Relaxed structures from a DFT study of interstitial O in amorphous InGaZnO4 of low density (5.24 g/cm³)

They can include metastable forms and reference structures, such as a clean host or a free molecule. Learned potentials proposed many of the starting structures, and made any amorphous part.

A periodic cell (Ga24In24O97Zn24), relaxed in r2SCAN:
169
Lattice="13.3354 0 0 0 13.3354 0 0 0 13.3354" pbc="T T T"
O 13.2 5.075 0.11
Ga 11.09 1.224 0.184
O 6.205 8.973 0.156
In 12.884 9.649 0.245
O 6.767 0.545 0.484
O 4.653 3.327 0.53
O 4.479 11.362 0.515
Ga 5.588 4.931 0.627
In 1.086 6.63 0.597
O 3.099 6.985 0.627
Zn 7.357 7.398 0.579
Ga 9.006 3.825 0.7
O 9.374 1.949 0.762
O 10.907 9.885 0.828
Zn 0.111 3.384 0.894
Zn 5.077 13.098 0.875
O 7.207 3.988 1.109
Zn 6.132 2.276 1.201
Ga 1.998 0.91 1.285
O 8.743 12.16 1.444
O 1.775 2.714 1.47
O 11.561 0.129 1.598
O 0.103 8.17 1.623
In 5.626 10.107 1.769
O 3.678 0.564 1.911
In 10.697 11.564 1.974
O 9.133 1.763 2.224
O 12.049 2.855 2.182
In 3.389 3.768 2.186
O 9.607 4.637 2.223
O 4.883 5.32 2.321
O 7.645 6.78 2.375
O 12.921 10.769 2.405
O 4.042 8.943 2.468
In 7.684 0.207 2.642
O 0.757 0.36 2.607
O 1.961 5.44 2.616
In 3.636 6.91 2.74
Ga 12.432 1.197 2.843
Zn 7.719 4.913 2.904
O 5.951 12.003 2.916
O 2.476 11.476 2.976
O 6.111 1.564 3.075
Ga 11.08 4.151 3.161
Ga 13.204 9.057 3.214
Ga 0.744 11.949 3.226
O 6.882 9.375 3.322
O 12.351 5.523 3.358
Ga 2.983 9.824 3.66
In 4.088 12.736 3.727
Ga 0.708 4.959 3.877
Ga 7.553 7.766 3.905
O 10.44 11.372 4.02
O 1.464 8.947 4.132
O 3.968 3.173 4.165
O 0.738 3.192 4.408
O 6.929 4.08 4.445
Ga 5.748 2.689 4.472
O 12.005 8.549 4.461
O 11.997 1.03 4.59
In 6.516 10.81 4.75
O 8.205 0.233 4.765
O 3.519 7.243 4.836
O 4.171 10.646 4.803
O 10.873 3.626 4.866
Zn 12.123 6.663 4.922
O 9.04 8.225 4.922
Zn 10.437 9.608 4.885
O 0.296 11.891 5.029
O 2.945 0.384 5.114
O 6.597 6.783 5.22
In 2.433 2.346 5.253
Ga 9.511 12.361 5.268
Zn 12.449 2.729 5.489
O 0.698 5.892 5.507
Zn 1.77 7.607 5.599
O 8.329 11.074 5.807
Ga 12.438 13.081 5.787
Ga 7.196 5.13 5.926
O 5.644 12.404 5.881
O 8.991 5.446 5.952
Zn 1.765 12.628 6.143
Ga 6.934 0.326 6.193
O 5.978 1.937 6.19
In 4.972 7.712 6.242
Ga 9.43 7.149 6.382
O 6.211 9.506 6.479
O 10.815 12.693 6.544
Zn 10.487 4.367 6.587
O 11.231 6.784 6.652
In 4.439 10.791 6.906
O 0.334 0.434 6.987
Zn 0.732 4.611 7.05
O 10.431 9.608 6.997
O 1.836 2.905 7.119
O 0.905 8.292 7.187
O 12.343 3.586 7.27
In 8.188 9.726 7.358
O 3.656 8.894 7.457
O 6.961 4.398 7.607
In 12.155 8.437 7.603
O 2.545 11.657 7.564
O 7.753 0.085 7.822
O 8.392 7.716 7.805
Zn 11.148 11.275 7.793
O 5.18 6.457 7.887
Zn 1.415 10.114 7.986
Ga 1.012 1.628 8.207
In 5.785 2.48 8.293
O 9.878 3.58 8.292
O 12.809 10.392 8.344
O 1.589 5.306 8.641
Ga 8.282 4.174 8.94
Ga 11.634 3.079 9.016
Zn 3.83 5.453 8.967
In 6.874 6.836 8.961
O 4.821 11.067 8.976
O 5.193 0.565 9.089
In 8.904 1.194 9.141
In 1.475 7.361 9.073
O 4.364 3.648 9.187
O 7.956 10.672 9.195
O 2.344 1.067 9.349
In 3.433 12.706 9.259
O 12.739 7.542 9.431
In 6.503 12.309 9.478
O 10.836 1.452 9.575
O 13.314 2.253 9.572
O 7.486 2.619 9.552
In 4.161 8.876 9.555
O 1.968 9.394 9.732
O 10.798 11.788 9.653
Zn 0.708 4.277 10.038
O 8.175 5.649 10.011
O 3.309 6.975 10.007
Zn 3.067 2.716 10.137
O 6.167 8.405 10.089
O 12.106 4.476 10.18
Zn 12.512 10.758 10.254
Ga 9.18 11.458 10.316
O 8.22 13.086 10.612
Zn 11.596 0.087 10.672
O 13.27 12.465 10.843
Ga 12.316 7.746 11.178
O 1.798 3.386 11.344
O 3.067 12.091 11.253
O 6.074 11.37 11.441
Zn 0.578 1.927 11.623
Zn 9.149 6.262 11.579
In 7.079 9.475 11.608
O 11.765 9.502 11.566
Zn 1.914 9.199 11.672
O 3.896 9.25 11.76
O 11.05 6.688 11.888
O 8.812 10.762 11.98
Ga 1.351 12.288 11.999
Ga 4.369 11.032 12.072
In 11.63 4.65 12.161
O 0.561 7.854 12.206
O 10.414 0.054 12.296
O 8.525 7.969 12.354
O 9.572 4.459 12.453
Zn 9.984 9.247 12.632
O 12.268 2.44 12.735
O 1.159 10.646 12.793
In 8.392 12.85 12.812
O 1.35 0.541 12.923
O 5.944 6.341 12.935
Zn 4.527 7.719 12.878

A periodic cell (Ga24In24O97Zn24), relaxed in HSE06:
169
Lattice="13.3354 0 0 0 13.3354 0 0 0 13.3354" pbc="T T T"
O 13.203 5.079 0.105
Ga 11.077 1.235 0.19
O 6.207 8.982 0.187
In 12.869 9.678 0.247
O 6.764 0.554 0.467
O 4.647 3.344 0.547
O 4.507 11.353 0.51
Ga 5.577 4.942 0.644
In 1.071 6.646 0.569
Zn 7.356 7.402 0.593
Ga 9.006 3.843 0.706
O 3.068 7.007 0.662
O 9.378 1.975 0.785
O 10.899 9.931 0.809
Zn 0.107 3.392 0.906
Zn 5.08 13.096 0.868
O 7.207 4.012 1.102
Zn 6.144 2.293 1.179
Ga 1.998 0.921 1.274
O 8.72 12.183 1.44
O 1.781 2.719 1.475
O 11.542 0.129 1.597
O 0.069 8.17 1.58
In 5.62 10.109 1.792
O 3.67 0.544 1.897
In 10.663 11.581 1.966
O 9.136 1.763 2.211
O 12.055 2.848 2.196
In 3.384 3.778 2.199
O 9.607 4.633 2.236
O 4.859 5.336 2.324
O 7.655 6.794 2.394
O 12.932 10.758 2.388
O 4.062 8.934 2.501
In 7.678 0.226 2.64
O 0.748 0.343 2.57
O 1.968 5.43 2.648
Ga 12.432 1.184 2.834
In 3.614 6.91 2.765
Zn 7.72 4.923 2.91
O 5.926 12.009 2.933
O 2.47 11.451 2.959
O 6.132 1.59 3.054
Ga 11.073 4.133 3.171
Ga 13.211 9.046 3.182
Ga 0.744 11.94 3.205
O 6.881 9.39 3.34
O 12.342 5.494 3.387
Ga 2.987 9.818 3.673
In 4.049 12.72 3.696
Ga 0.707 4.954 3.893
Ga 7.557 7.781 3.92
O 10.429 11.364 3.996
O 1.475 8.906 4.086
O 3.971 3.159 4.16
O 0.749 3.194 4.431
O 12.009 8.544 4.416
Ga 5.755 2.686 4.468
O 6.924 4.088 4.452
O 12.025 1.016 4.582
O 8.203 0.221 4.756
O 4.144 10.675 4.819
In 6.507 10.823 4.757
O 10.84 3.584 4.863
Zn 12.129 6.675 4.926
O 3.537 7.251 4.858
O 9.048 8.216 4.935
Zn 10.453 9.597 4.876
O 0.317 11.893 5.008
O 2.946 0.389 5.089
O 6.612 6.78 5.228
Ga 9.52 12.357 5.249
In 2.445 2.347 5.258
Zn 12.443 2.725 5.48
O 0.697 5.893 5.512
Zn 1.77 7.603 5.596
O 8.331 11.08 5.786
Ga 12.459 13.07 5.776
Ga 7.191 5.125 5.941
O 5.675 12.37 5.941
O 8.982 5.452 6.038
Zn 1.786 12.623 6.135
Ga 6.944 0.32 6.196
O 5.96 1.909 6.172
In 4.998 7.702 6.254
Ga 9.447 7.158 6.404
O 6.223 9.499 6.462
O 10.835 12.674 6.512
Zn 10.426 4.276 6.591
O 11.247 6.835 6.652
In 4.454 10.774 6.917
O 0.344 0.405 6.989
O 10.449 9.625 6.987
O 1.816 2.886 7.108
Zn 0.708 4.599 7.054
O 0.915 8.311 7.186
O 12.31 3.566 7.272
In 8.203 9.75 7.33
O 3.71 8.878 7.475
O 6.959 4.301 7.572
In 12.167 8.455 7.615
O 2.562 11.648 7.561
O 7.75 0.146 7.835
O 8.424 7.765 7.822
Zn 11.148 11.287 7.801
O 5.285 6.444 7.882
Zn 1.411 10.126 8.007
Ga 1.008 1.609 8.202
In 5.796 2.457 8.283
O 9.84 3.537 8.32
O 12.807 10.395 8.361
O 1.558 5.311 8.633
Ga 8.243 4.173 8.938
Ga 11.624 3.056 9.021
Zn 3.911 5.452 8.957
In 6.921 6.922 8.988
In 1.492 7.354 9.049
O 4.819 11.072 8.979
O 5.19 0.558 9.096
O 4.366 3.628 9.15
O 7.952 10.722 9.139
In 8.883 1.231 9.173
O 2.349 1.051 9.328
In 3.438 12.699 9.256
O 12.761 7.558 9.425
In 6.495 12.313 9.475
O 10.818 1.437 9.579
O 13.307 2.232 9.559
O 7.457 2.633 9.593
In 4.165 8.883 9.567
O 1.988 9.374 9.727
O 10.781 11.772 9.665
O 3.334 6.971 9.948
Zn 0.703 4.27 10.024
O 8.174 5.664 9.988
Zn 3.08 2.698 10.12
O 6.173 8.444 10.115
O 12.098 4.438 10.194
Zn 12.494 10.765 10.267
Ga 9.15 11.467 10.302
O 8.203 13.092 10.617
Zn 11.565 0.075 10.684
O 13.251 12.467 10.867
Ga 12.333 7.742 11.168
O 3.06 12.079 11.246
O 1.804 3.377 11.316
O 6.066 11.363 11.434
Zn 0.58 1.933 11.621
Zn 9.159 6.266 11.569
O 11.777 9.487 11.58
Zn 1.91 9.202 11.667
In 7.066 9.483 11.656
O 3.894 9.248 11.768
O 11.064 6.679 11.854
O 8.794 10.764 11.962
Ga 1.347 12.29 11.995
Ga 4.366 11.029 12.07
In 11.636 4.655 12.161
O 0.583 7.83 12.173
O 10.385 0.072 12.31
O 8.523 7.972 12.362
O 9.589 4.478 12.473
Zn 9.982 9.26 12.62
O 12.267 2.437 12.748
O 1.14 10.647 12.779
In 8.381 12.86 12.807
O 1.37 0.542 12.912
Zn 4.509 7.727 12.914
O 5.926 6.353 12.958

A periodic cell (Ga24In24O97Zn24, charge -1, net moment 1 μB), relaxed in r2SCAN:
169
Lattice="13.3354 0 0 0 13.3354 0 0 0 13.3354" pbc="T T T"
Ga 11.095 1.165 0.016
O 9.351 1.838 0.01
O 13.127 5.074 0.1
O 6.211 8.954 0.174
In 12.888 9.805 0.317
O 6.623 0.606 0.516
In 1.071 6.603 0.515
O 4.416 11.29 0.514
O 4.524 3.361 0.565
Zn 7.376 7.345 0.572
Ga 5.541 4.924 0.674
O 3.073 6.992 0.66
Zn 4.993 13.04 0.701
Ga 8.888 3.483 0.826
Zn 0.03 3.402 0.913
O 10.909 9.939 0.899
Ga 1.958 0.955 1.216
O 7.08 3.922 1.2
Zn 5.945 2.265 1.279
O 8.644 12.288 1.391
O 1.704 2.736 1.477
O 0.101 8.174 1.509
O 11.492 0.196 1.576
O 3.649 0.578 1.769
In 5.689 10.133 1.773
In 10.561 11.675 1.887
O 8.738 1.934 2.248
O 12.006 2.877 2.231
In 3.294 3.833 2.22
O 9.487 4.522 2.269
O 4.822 5.349 2.352
O 7.683 6.752 2.352
O 4.104 8.95 2.433
O 13.2 10.76 2.367
O 0.764 0.332 2.549
O 1.864 5.46 2.613
In 7.556 0.229 2.668
Ga 12.438 1.198 2.808
In 3.565 6.939 2.778
Zn 7.63 4.896 2.957
O 5.938 11.985 2.957
Ga 0.026 9.036 3.146
O 5.847 1.475 3.249
Ga 10.982 4.147 3.187
O 7.067 9.442 3.255
Ga 0.921 11.966 3.266
O 12.248 5.521 3.366
O 2.725 11.587 3.384
Ga 3.153 9.83 3.727
In 4.274 13.155 3.7
Ga 7.677 7.798 3.832
Ga 0.612 4.964 3.87
O 10.449 11.432 3.945
O 1.638 8.835 4.018
O 3.874 3.25 4.206
O 0.637 3.204 4.42
O 12.127 8.611 4.391
O 11.999 1.039 4.559
Ga 5.652 2.775 4.582
O 6.805 4.184 4.585
O 8.177 0.282 4.763
Zn 10.541 9.649 4.807
In 6.552 10.735 4.774
O 10.724 3.642 4.905
Zn 12.095 6.729 4.877
O 3.538 7.021 4.893
O 9.186 8.192 4.856
O 4.456 9.945 4.999
O 0.35 11.911 5.028
O 2.938 0.523 5.108
O 6.659 6.914 5.118
Ga 9.546 12.434 5.212
In 2.348 2.456 5.331
Zn 12.329 2.756 5.485
O 0.625 5.898 5.496
Zn 1.815 7.535 5.592
O 8.347 11.193 5.796
O 5.548 12.369 5.763
Ga 12.485 13.105 5.756
Ga 6.967 5.278 6.132
In 5.042 7.885 6.075
Zn 1.843 12.666 6.118
Ga 6.878 0.287 6.157
O 5.818 1.828 6.186
O 8.804 5.52 6.359
Ga 9.473 7.2 6.4
O 10.847 12.747 6.504
Zn 10.215 4.206 6.644
O 11.272 6.864 6.612
O 6.407 9.571 6.656
O 10.552 9.743 6.877
O 0.372 0.427 6.978
In 4.533 10.767 6.969
Zn 0.488 4.663 7.078
O 1.679 3.001 7.161
O 0.979 8.302 7.153
O 12.153 3.534 7.296
In 8.37 9.913 7.405
O 5.705 6.361 7.538
In 12.214 8.499 7.55
O 3.799 8.841 7.5
O 2.613 11.642 7.519
O 6.931 4.054 7.58
O 7.632 0.171 7.836
Zn 11.249 11.361 7.779
O 8.686 7.934 7.91
Zn 1.486 10.095 7.975
Ga 0.965 1.641 8.217
In 5.799 2.338 8.315
O 12.895 10.434 8.308
O 9.703 3.371 8.371
O 1.223 5.325 8.696
Zn 4.322 5.481 8.736
In 7.118 7.078 8.922
O 4.345 3.641 8.991
Ga 8.127 4.121 9.011
O 4.818 11.067 9.035
In 8.857 1.255 9.148
Ga 11.544 2.976 9.051
In 1.509 7.311 9.057
O 5.18 0.516 9.193
O 8.026 10.789 9.248
O 2.378 1.126 9.274
In 3.411 12.718 9.263
O 12.741 7.679 9.406
O 10.824 1.298 9.541
O 13.255 2.196 9.599
In 4.214 8.876 9.575
In 6.514 12.294 9.577
O 7.394 2.58 9.748
O 3.499 6.877 9.65
O 2.032 9.32 9.714
O 10.848 11.663 9.659
Zn 2.983 2.893 9.998
O 8.156 5.661 9.992
Zn 0.515 4.304 10.123
O 6.225 8.442 10.124
Zn 12.556 10.643 10.242
O 11.905 4.357 10.254
Ga 9.25 11.515 10.449
Zn 11.689 13.313 10.604
O 0.039 12.37 10.73
O 8.252 13.134 10.689
Ga 12.355 7.68 11.175
O 1.758 3.425 11.294
O 3.097 12.073 11.252
O 6.064 11.336 11.487
Zn 0.579 1.939 11.602
Zn 9.086 6.196 11.672
Zn 1.894 9.13 11.66
In 7.148 9.494 11.674
O 11.891 9.454 11.675
O 3.887 9.174 11.757
O 11.032 6.675 11.854
O 0.719 7.602 11.977
O 8.869 10.693 12.019
Ga 1.378 12.258 11.961
Ga 4.356 10.955 12.063
In 11.475 4.616 12.25
O 10.632 13.074 12.278
O 8.549 7.945 12.395
O 12.303 2.425 12.733
O 9.459 4.534 12.699
Zn 10.043 9.218 12.661
O 1.212 10.611 12.768
In 8.455 13.242 12.84
O 1.329 0.526 12.866
O 5.924 6.319 12.964
Zn 4.548 7.733 12.986

A periodic cell (Ga24In24O97Zn24, charge -1, net moment 1 μB), relaxed in HSE06:
169
Lattice="13.3354 0 0 0 13.3354 0 0 0 13.3354" pbc="T T T"
Ga 11.085 1.199 0.035
O 9.355 1.893 0.052
O 13.13 5.085 0.108
O 6.206 8.949 0.196
In 12.888 9.837 0.322
O 6.6 0.632 0.491
In 1.06 6.623 0.49
O 4.455 11.293 0.495
O 4.531 3.357 0.605
Zn 7.365 7.332 0.592
Ga 5.527 4.926 0.687
O 3.046 7.006 0.683
Zn 4.968 13.066 0.658
Ga 8.896 3.547 0.791
Zn 0.03 3.411 0.923
O 10.912 9.989 0.874
Ga 1.949 0.967 1.21
O 7.093 3.952 1.186
Zn 5.985 2.285 1.301
O 8.604 12.324 1.356
O 1.709 2.742 1.489
O 0.082 8.181 1.475
O 11.461 0.198 1.58
O 3.629 0.556 1.755
In 5.673 10.129 1.783
In 10.496 11.696 1.86
O 12.014 2.861 2.241
In 3.291 3.84 2.239
O 8.645 1.918 2.311
O 9.499 4.501 2.268
O 4.801 5.363 2.351
O 7.696 6.751 2.376
O 4.102 8.948 2.447
O 13.243 10.747 2.353
O 0.749 0.318 2.522
O 1.874 5.451 2.643
In 7.511 0.191 2.69
Ga 12.429 1.177 2.806
In 3.55 6.941 2.789
Zn 7.647 4.89 2.966
O 5.919 11.977 2.977
Ga 0.034 9.029 3.121
Ga 10.988 4.128 3.193
O 5.822 1.462 3.261
O 7.039 9.44 3.271
Ga 0.932 11.964 3.256
O 12.248 5.497 3.385
O 2.729 11.579 3.386
Ga 3.152 9.824 3.74
In 4.25 13.155 3.67
Ga 7.667 7.802 3.847
Ga 0.617 4.963 3.886
O 10.411 11.422 3.908
O 1.638 8.823 3.998
O 3.872 3.248 4.215
O 12.122 8.608 4.345
O 0.65 3.213 4.451
O 12.019 1.028 4.558
Ga 5.646 2.765 4.595
O 6.799 4.175 4.589
O 8.162 0.252 4.769
Zn 10.541 9.638 4.793
In 6.534 10.728 4.79
O 10.713 3.614 4.902
Zn 12.101 6.741 4.872
O 3.544 7.043 4.896
O 9.179 8.187 4.861
O 4.443 9.95 5.017
O 0.363 11.916 5.014
O 2.942 0.526 5.09
O 6.657 6.905 5.129
Ga 9.54 12.412 5.201
In 2.356 2.452 5.336
Zn 12.327 2.747 5.483
O 0.625 5.906 5.498
Zn 1.809 7.541 5.588
O 8.346 11.169 5.781
O 5.566 12.345 5.808
Ga 12.497 13.095 5.752
Ga 6.979 5.27 6.133
In 5.048 7.871 6.085
Zn 1.856 12.664 6.114
Ga 6.874 0.284 6.168
O 5.813 1.823 6.195
O 8.811 5.524 6.359
Ga 9.479 7.203 6.404
O 10.858 12.714 6.473
Zn 10.202 4.184 6.638
O 11.277 6.894 6.606
O 6.408 9.554 6.647
O 10.557 9.736 6.876
O 0.378 0.418 6.972
In 4.537 10.748 6.982
Zn 0.497 4.652 7.076
O 1.693 2.982 7.162
O 0.979 8.32 7.154
O 12.158 3.527 7.295
In 8.365 9.907 7.387
O 5.72 6.351 7.55
O 3.833 8.825 7.515
O 2.623 11.639 7.519
O 6.945 4.042 7.575
In 12.219 8.504 7.561
O 7.624 0.232 7.847
Zn 11.23 11.354 7.79
O 8.68 7.941 7.905
Zn 1.473 10.109 7.996
Ga 0.969 1.628 8.214
In 5.824 2.328 8.322
O 12.882 10.432 8.326
O 9.711 3.386 8.38
O 1.233 5.339 8.681
Zn 4.333 5.464 8.748
In 7.121 7.089 8.914
O 4.374 3.62 9.005
Ga 8.133 4.128 9.006
In 1.524 7.315 9.037
O 4.819 11.07 9.033
Ga 11.551 2.979 9.051
O 5.187 0.515 9.216
In 8.852 1.265 9.17
O 8.034 10.86 9.178
O 2.381 1.098 9.262
In 3.427 12.709 9.26
O 12.76 7.677 9.394
O 10.809 1.315 9.546
O 13.256 2.182 9.587
O 3.501 6.872 9.641
In 4.223 8.857 9.58
In 6.506 12.291 9.585
O 2.05 9.307 9.707
O 10.83 11.68 9.669
O 7.405 2.595 9.758
Zn 3.02 2.84 10.004
O 8.154 5.673 9.971
Zn 0.547 4.3 10.101
O 6.241 8.45 10.117
O 11.936 4.342 10.264
Zn 12.535 10.671 10.256
Ga 9.223 11.518 10.44
Zn 11.653 13.322 10.623
O 8.235 13.138 10.71
O 0.015 12.388 10.765
Ga 12.381 7.69 11.159
O 3.101 12.064 11.245
O 1.778 3.41 11.273
O 6.069 11.3 11.467
Zn 0.582 1.947 11.599
Zn 9.101 6.212 11.642
Zn 1.896 9.132 11.652
O 11.918 9.448 11.682
In 7.14 9.461 11.703
O 11.051 6.689 11.821
O 3.893 9.167 11.754
O 0.743 7.581 11.945
O 8.878 10.609 11.951
Ga 1.384 12.263 11.956
Ga 4.365 10.944 12.051
In 11.501 4.647 12.237
O 10.586 13.127 12.294
O 8.544 7.92 12.428
O 12.312 2.429 12.745
O 9.495 4.567 12.681
Zn 10.057 9.193 12.652
In 8.438 0.018 12.843
O 1.204 10.615 12.752
O 1.353 0.529 12.857
O 5.902 6.316 12.979
Zn 4.53 7.726 13.001

A periodic cell (Ga24In24O97Zn24, charge -1, net moment 1 μB), relaxed in HSE06:
169
Lattice="13.3354 0 0 0 13.3354 0 0 0 13.3354" pbc="T T T"
Ga 11.198 1.282 0.207
O 6.238 8.922 0.168
In 12.887 9.802 0.281
O 13.263 4.977 0.391
O 9.421 1.903 0.476
O 4.555 3.355 0.48
Zn 7.394 7.303 0.547
O 4.531 11.3 0.479
O 6.731 0.635 0.556
Ga 5.57 4.897 0.564
In 1.105 6.629 0.591
O 3.117 7.039 0.658
Ga 8.969 3.687 0.779
O 10.905 9.982 0.807
Zn 5.119 13.025 0.829
O 7.133 3.932 1.092
O 1.798 2.683 1.171
Zn 5.966 2.291 1.269
Ga 2.099 0.854 1.424
O 8.717 12.33 1.41
Zn 0.005 3.366 1.509
O 0.12 8.243 1.525
O 11.587 0.216 1.732
In 5.698 10.088 1.762
O 3.816 0.543 1.949
In 10.639 11.666 1.901
In 3.291 3.851 2.096
O 11.597 2.962 2.194
O 4.865 5.31 2.275
O 13.022 10.864 2.312
O 9.306 4.543 2.387
O 7.562 6.758 2.359
O 4.142 8.947 2.512
O 1.947 5.552 2.581
In 7.589 0.199 2.713
In 3.679 6.93 2.746
O 1.068 0.542 2.91
O 2.479 11.454 2.948
Zn 7.401 4.896 2.972
O 5.949 11.996 2.958
O 9.355 1.443 3.057
Ga 11.244 1.414 3.106
O 6.175 1.673 3.135
Ga 13.271 9.148 3.137
Ga 10.88 4.361 3.235
Ga 0.762 12.088 3.199
O 6.991 9.425 3.292
O 12.197 5.669 3.356
Ga 3.013 9.829 3.635
In 4.059 12.677 3.743
O 0.553 3.319 3.778
Ga 0.616 5.134 3.787
Ga 7.636 7.785 3.849
O 3.723 2.994 3.98
O 1.525 8.876 4.035
O 10.468 11.458 3.953
O 12.053 8.69 4.368
Ga 5.514 2.692 4.528
In 1.962 1.986 4.556
O 6.579 4.189 4.606
O 12.059 1.105 4.679
O 3.572 7.207 4.844
O 9.176 8.128 4.824
O 4.184 10.631 4.817
In 6.538 10.786 4.762
O 8.131 0.161 4.854
O 10.806 3.592 4.864
Zn 12.09 6.84 4.903
Zn 10.454 9.658 4.883
O 0.259 11.849 4.956
O 6.678 6.848 5.147
O 2.938 0.284 5.169
Ga 9.499 12.334 5.247
O 0.645 5.934 5.444
Zn 12.512 2.87 5.483
Zn 1.81 7.601 5.574
O 8.423 10.938 5.676
Ga 12.399 13.017 5.739
O 5.724 12.297 6.003
Ga 6.975 5.169 6.147
Ga 6.869 0.362 6.225
O 5.769 1.838 6.165
In 5.089 7.724 6.167
Zn 1.732 12.489 6.158
O 8.818 5.447 6.251
O 1.092 2.663 6.365
Ga 9.424 7.147 6.372
O 6.298 9.508 6.49
O 10.779 12.659 6.523
Zn 10.244 4.197 6.616
O 11.23 6.89 6.619
In 4.495 10.739 6.931
Zn 0.511 4.657 7.013
O 10.505 9.681 6.988
O 0.218 0.042 7.114
O 0.943 8.249 7.177
O 12.081 3.81 7.27
O 3.825 8.797 7.438
In 8.271 9.832 7.381
O 7.022 3.994 7.622
O 5.7 6.234 7.578
O 2.571 11.518 7.558
In 12.174 8.434 7.654
O 8.535 7.857 7.837
O 7.562 0.453 7.938
Ga 0.916 1.545 7.875
Zn 11.22 11.319 7.851
Zn 1.414 10.034 8.052
In 5.903 2.276 8.355
O 9.752 3.367 8.401
O 12.834 10.33 8.419
O 1.488 5.165 8.559
O 2.457 1.1 8.768
Zn 4.218 5.347 8.773
O 4.373 3.522 8.944
Ga 11.615 3.073 9.027
In 7.076 6.964 8.976
In 1.56 7.191 8.998
O 4.824 11.059 8.991
Ga 8.194 4.099 9.06
O 8.039 10.976 9.068
O 0.022 2.35 9.183
In 3.394 12.687 9.201
In 8.936 1.307 9.274
O 5.14 0.533 9.351
O 12.815 7.474 9.407
In 4.219 8.871 9.538
O 3.547 6.857 9.62
In 6.486 12.332 9.613
O 10.894 1.418 9.672
O 2.053 9.198 9.708
O 10.857 11.767 9.72
Zn 3.034 2.596 9.871
O 7.453 2.612 9.866
Zn 0.68 4.077 9.987
O 8.249 5.659 10.004
O 6.257 8.46 10.051
O 12.102 4.318 10.35
Zn 12.52 10.713 10.324
Ga 9.218 11.535 10.395
Zn 11.737 0.081 10.713
O 8.277 13.148 10.77
O 0.03 12.389 10.861
O 1.944 3.288 11.218
Ga 12.465 7.615 11.178
O 3.098 12.071 11.208
O 6.097 11.268 11.434
Zn 9.28 6.165 11.647
O 11.944 9.376 11.644
Zn 1.937 9.078 11.659
O 3.933 9.189 11.72
In 7.154 9.422 11.671
O 8.91 10.524 11.841
O 11.195 6.609 11.937
O 0.789 7.54 12.026
Ga 4.388 10.976 12.027
Ga 1.415 12.241 12.021
In 11.75 4.56 12.352
O 8.585 7.856 12.395
O 10.652 13.28 12.398
Zn 1.057 2.238 12.461
Zn 10.078 9.151 12.609
O 9.681 4.515 12.668
O 1.231 10.559 12.745
In 8.562 0.077 12.917
O 12.457 2.457 12.922
O 5.937 6.305 12.884
Zn 4.566 7.719 12.929
O 1.489 0.381 13.098
